Relaxed crystal structures

Sr4GaON3 (Pbca), relaxed in r2SCAN:
{"group": "Pbca", "cell": {"a": 7.317, "b": 23.614, "c": 7.379}, "sites": [["Sr", "8c", 0.0439, 0.063, 0.1424], ["Sr", "8c", 0.0302, 0.7563, 0.7407], ["Sr", "8c", 0.1161, 0.5579, 0.8496], ["Sr", "8c", 0.2171, 0.1444, 0.5147], ["Ga", "8c", 0.2243, 0.1709, -0.0076], ["O", "8c", 0.254, 0.0259, 0.5263], ["N", "8c", 0.0702, 0.1253, 0.8468], ["N", "8c", 0.1225, 0.6277, 0.1491], ["N", "8c", 0.2217, 0.2497, 0.4987]]}

KC2O2N5 (P-1), relaxed in r2SCAN:
{"group": "P-1", "cell": {"a": 7.216, "b": 7.275, "c": 11.569, "alpha": 89.17, "beta": 73.1, "gamma": 64.59}, "sites": [["K", "2i", 0.0435, 0.4443, 0.1857], ["K", "2i", 0.348, 0.3284, 0.4481], ["C", "2i", 0.1064, 0.9255, 0.2928], ["C", "2i", 0.2996, 0.9335, 0.9945], ["C", "2i", 0.312, 0.804, 0.2023], ["C", "2i", 0.397, 0.7967, 0.0732], ["O", "2i", 0.0353, 0.652, 0.3791], ["O", "2i", 0.3553, 0.4517, 0.8746], ["O", "2i", 0.4448, 0.2359, 0.2005], ["O", "2i", 0.5061, 0.4008, 0.6687], ["N", "2i", 0.0056, 0.8708, 0.684], ["N", "2i", 0.0076, 0.1579, 0.6288], ["N", "2i", 0.0956, 0.1906, 0.9276], ["N", "2i", 0.12, 0.1104, 0.029], ["N", "2i", 0.1844, 0.8328, 0.5929], ["N", "2i", 0.1893, 1.0039, 0.5578], ["N", "2i", 0.2523, 0.0726, 0.8306], ["N", "2i", 0.3838, 0.909, 0.8706], ["N", "2i", 0.4073, 0.3553, 0.9697], ["N", "2i", 0.4684, 0.6554, 0.2351]]}

KC2O2N5 (P21/c), relaxed in r2SCAN:
{"group": "P2_1/n", "cell": {"a": 4.478, "b": 10.876, "c": 11.355, "beta": 101.89}, "sites": [["K", "4e", 0.5868, 0.7835, 0.5025], ["C", "4e", 0.6578, 0.0885, 0.2076], ["C", "4e", 0.5768, -0.0376, 0.2135], ["N", "4e", 0.7204, 0.4049, 0.1995], ["N", "4e", -0.0264, -0.0023, 0.341], ["N", "4e", -0.087, 0.1117, 0.2917], ["N", "4e", 0.4668, 0.1437, 0.121], ["N", "4e", 0.3332, -0.0631, 0.1324], ["O", "4e", 0.2049, -0.0191, 0.4208], ["O", "4e", 0.2634, 0.0494, 0.0735]]}

SrBON (R-3c), relaxed in r2SCAN:
{"group": "R-3c", "cell": {"a": 12.202, "c": 7.161}, "sites": [["Sr", "18e", 0.4527, 0, 0.25], ["B", "18e", 0.1152, 0, 0.25], ["O", "18e", 0.2337, 0, 0.25], ["N", "18e", 0.8786, 0, 0.25]]}
